Relaxed surfaces of Ba4InAg3 (Pm)

Miller indices refer to the conventional cell with roughly a = 8.8 Å, b = 5.1 Å, c = 6.8 Å, beta = 90.0°. A slab's termination, or an adsorbate's site, needn't be the most stable one. Unless it was free, the lattice is the bulk crystal's, which may come from another functional.

A (10-1) slab (9 Ag, 12 Ba and 3 In atoms), relaxed in r2SCAN with the first 10 atoms held:
24
Lattice="5.1024 0 0 0 11.0132 0 0 0 31.0611" pbc="T T F"
Ba 0 5.408 12.502
Ba 2.551 8.997 13.23
Ba 2.551 2.562 14.491
Ag 0 0.023 14.788
Ag 2.551 5.929 15.192
In 0 4.715 15.967
Ag 2.551 10.633 16.285
Ba 0 8.147 16.614
Ba 0 1.618 17.832
Ba 2.551 5.207 18.559
Ba 2.551 1.609 8.132
Ba 2.551 6.299 9.04
Ag 0 3.675 9.51
Ag 2.551 9.722 10.007
In 0 8.491 10.455
Ag 2.551 3.41 10.934
Ba 0 0.9 11.374
Ba 2.551 9.784 19.842
Ag 0 7.189 20.149
Ag 2.551 2.15 20.637
In 0 0.922 21.257
Ag 2.551 6.858 21.593
Ba 0 4.329 22.072
Ba 0 8.786 23.043

A (10-1) slab (9 Ag, 12 Ba and 3 In atoms), relaxed in r2SCAN with the first 8 atoms held:
24
Lattice="5.1024 0 0 0 11.0132 0 0 0 30.5277" pbc="T T F"
Ba 2.551 2.562 13.23
Ag 0 0.023 13.527
Ag 2.551 5.929 13.931
In 0 4.715 14.706
Ag 2.551 10.633 15.024
Ba 0 8.147 15.353
Ba 0 1.618 16.571
Ba 2.551 5.207 17.298
Ba 2.551 6.448 7.769
Ag 0 4.168 8.329
Ag 2.551 9.628 8.828
In 0 8.534 9.344
Ba 0 1.044 9.558
Ag 2.551 3.588 9.665
Ba 0 5.458 11.279
Ba 2.551 9.069 11.982
Ba 2.551 9.767 18.588
Ag 0 7.234 18.813
Ag 2.551 2.117 19.264
In 0 0.828 20.171
Ag 2.551 6.827 20.257
Ba 0 4.321 20.566
Ba 0 8.547 21.873
Ba 2.551 1.298 22.53

A (001) slab (6 Ag, 8 Ba and 2 In atoms), relaxed in r2SCAN with the first 8 atoms held:
16
Lattice="5.1024 0 0 0 8.9764 0 0 0 27.4348" pbc="T T F"
Ba 2.551 6.179 11.249
In 0 8.788 11.159
Ba 2.551 1.747 12.952
Ag 0 4.313 12.996
Ag 2.551 4.877 14.439
Ba 0 7.403 14.497
Ba 0 3.072 16.18
Ag 2.551 0.443 16.353
Ba 0 7.484 7.935
Ag 2.551 5.063 8.195
Ba 0 2.9 9.435
Ag 2.551 0.275 9.828
In 0 8.891 17.662
Ba 2.551 6.344 18.03
Ag 0 4.204 19.249
Ba 2.551 1.819 19.431

A (101) slab (9 Ag, 12 Ba and 3 In atoms), relaxed in r2SCAN with the first 10 atoms held:
24
Lattice="5.1024 0 0 0 11.1983 0 0 0 30.9486" pbc="T T F"
Ba 2.551 4.011 12.566
Ba 0 0.457 13.141
Ba 0 6.901 14.488
Ag 2.551 9.621 14.817
Ag 0 3.516 15.074
Ag 2.551 4.817 15.916
In 0 9.987 16.211
Ba 2.551 1.407 16.536
Ba 2.551 7.922 17.807
Ba 0 4.368 18.383
Ba 0 7.68 8.007
Ba 0 2.97 9.157
Ag 2.551 5.74 9.565
Ag 0 10.754 9.936
Ag 2.551 0.9 10.576
In 0 5.99 10.967
Ba 2.551 8.688 11.276
Ba 0 10.835 19.708
Ag 2.551 2.441 20.031
Ag 0 7.47 20.375
Ag 2.551 8.815 21.02
In 0 2.747 21.482
Ba 2.551 5.399 21.808
Ba 2.551 0.731 22.845

A (10-1) slab (6 Ag, 8 Ba and 2 In atoms), relaxed in RPBE with the first 10 atoms held:
16
Lattice="5.2253 0 0 0 11.3207 0 0 0 26.1112" pbc="T T F"
Ba 2.613 1.781 6.863
Ba 2.613 6.381 7.959
Ag 0 3.77 8.297
Ag 2.613 9.954 8.769
In 0 8.574 9.401
Ag 2.613 3.383 9.895
Ba 0 0.841 10.103
Ba 0 5.377 11.488
Ba 2.613 9.132 12.123
Ba 2.613 2.369 13.525
Ag 0 11.064 13.755
Ag 2.613 5.887 14.263
In 0 4.518 15.008
Ag 2.613 10.667 15.32
Ba 0 8.074 15.66
Ba 0 1.264 16.773

A (10-1) slab with N added as an adsorbate (6 Ag, 8 Ba, 2 In and 1 N atoms), relaxed in RPBE with the first 10 atoms held:
17
Lattice="5.2253 0 0 0 11.3207 0 0 0 26.1112" pbc="T T F"
Ba 2.613 1.781 6.863
Ba 2.613 6.381 7.959
Ag 0 3.77 8.297
Ag 2.613 9.954 8.769
In 0 8.574 9.401
Ag 2.613 3.383 9.895
Ba 0 0.841 10.103
Ba 0 5.377 11.488
Ba 2.613 9.132 12.123
Ba 2.613 2.369 13.525
Ag 0 10.871 13.679
Ag 2.613 6.081 14.195
N 0 2.714 14.478
In 0 4.768 15.095
Ag 2.613 10.562 15.28
Ba 0 8.146 15.712
Ba 0 1.433 16.504

A (10-1) slab with N added as an adsorbate (6 Ag, 8 Ba, 2 In and 1 N atoms), relaxed in RPBE with the first 10 atoms held:
17
Lattice="5.2253 0 0 0 11.3207 0 0 0 26.1112" pbc="T T F"
Ba 0 1.28 6.832
Ba 0 8.1 7.963
Ag 2.613 10.678 8.285
In 0 4.536 8.601
Ag 2.613 5.899 9.353
Ag 0 11.127 9.879
Ba 2.613 2.369 10.086
Ba 2.613 9.132 11.488
Ba 0 5.377 12.123
Ba 0 0.841 13.508
N 1.484 7.243 13.101
Ag 2.584 3.249 13.802
In 0.135 8.708 14.06
Ag 2.639 10.22 14.866
Ba 2.473 6.503 15.254
Ag 5.162 3.681 15.362
Ba 2.543 1.839 16.834

A (101) slab (6 Ag, 8 Ba and 2 In atoms), relaxed in RPBE with the first 10 atoms held:
16
Lattice="5.2253 0 0 0 11.3997 0 0 0 26.1584" pbc="T T F"
Ba 2.613 8.569 6.844
Ba 2.613 1.786 8.085
In 0 10.539 8.292
Ag 2.613 5.369 8.746
Ag 0 3.868 9.533
Ag 2.613 10.099 9.828
Ba 0 7.394 10.107
Ba 0 0.679 11.573
Ba 2.613 4.391 12.085
Ba 2.613 9.052 13.535
In 0 6.358 13.761
Ag 2.613 1.213 14.139
Ag 0 11.126 14.901
Ag 2.613 6.018 15.267
Ba 0 3.273 15.566
Ba 0 7.956 16.832

A (101) slab with N added as an adsorbate (6 Ag, 8 Ba, 2 In and 1 N atoms), relaxed in RPBE with the first 10 atoms held:
17
Lattice="5.2253 0 0 0 11.3997 0 0 0 26.1584" pbc="T T F"
Ba 0 7.98 6.823
Ba 0 3.308 8.109
Ag 2.613 6.038 8.397
Ag 0 11.146 8.754
Ag 2.613 1.229 9.525
In 0 6.429 9.911
Ba 2.613 9.052 10.123
Ba 2.613 4.391 11.573
Ba 0 0.679 12.085
Ba 0 7.394 13.551
Ag 2.613 10.237 13.62
Ag 0 3.804 14.113
Ag 2.613 5.112 14.809
In 5.224 10.514 15.399
Ba 2.612 1.746 15.501
N 5.22 8.439 15.886
Ba 2.612 8.186 16.615

A (101) slab with N added as an adsorbate (6 Ag, 8 Ba, 2 In and 1 N atoms), relaxed in RPBE with the first 10 atoms held:
17
Lattice="5.2253 0 0 0 11.3997 0 0 0 26.1584" pbc="T T F"
Ba 2.613 8.569 6.844
Ba 2.613 1.786 8.085
In 0 10.539 8.292
Ag 2.613 5.369 8.746
Ag 0 3.868 9.533
Ag 2.613 10.099 9.828
Ba 0 7.394 10.107
Ba 0 0.679 11.573
Ba 2.613 4.391 12.085
Ba 2.613 9.052 13.535
In 0 6.347 13.776
Ag 2.613 1.338 14.145
N 0 8.483 14.191
Ag 0 0.074 14.921
Ag 2.613 5.818 15.336
Ba 0 3.33 15.646
Ba 0 8.339 16.572

A (101) slab (6 Ag, 8 Ba and 2 In atoms), relaxed in RPBE with the first 10 atoms held:
16
Lattice="5.2253 0 0 0 11.3997 0 0 0 26.1584" pbc="T T F"
Ba 0 7.98 6.823
Ba 0 3.308 8.109
Ag 2.613 6.038 8.397
Ag 0 11.146 8.754
Ag 2.613 1.229 9.525
In 0 6.429 9.911
Ba 2.613 9.052 10.123
Ba 2.613 4.391 11.573
Ba 0 0.679 12.085
Ba 0 7.394 13.551
Ag 2.613 10.159 13.797
Ag 0 3.869 14.127
Ag 2.613 5.386 14.914
In 0 10.556 15.356
Ba 2.613 1.792 15.58
Ba 2.613 8.596 16.778
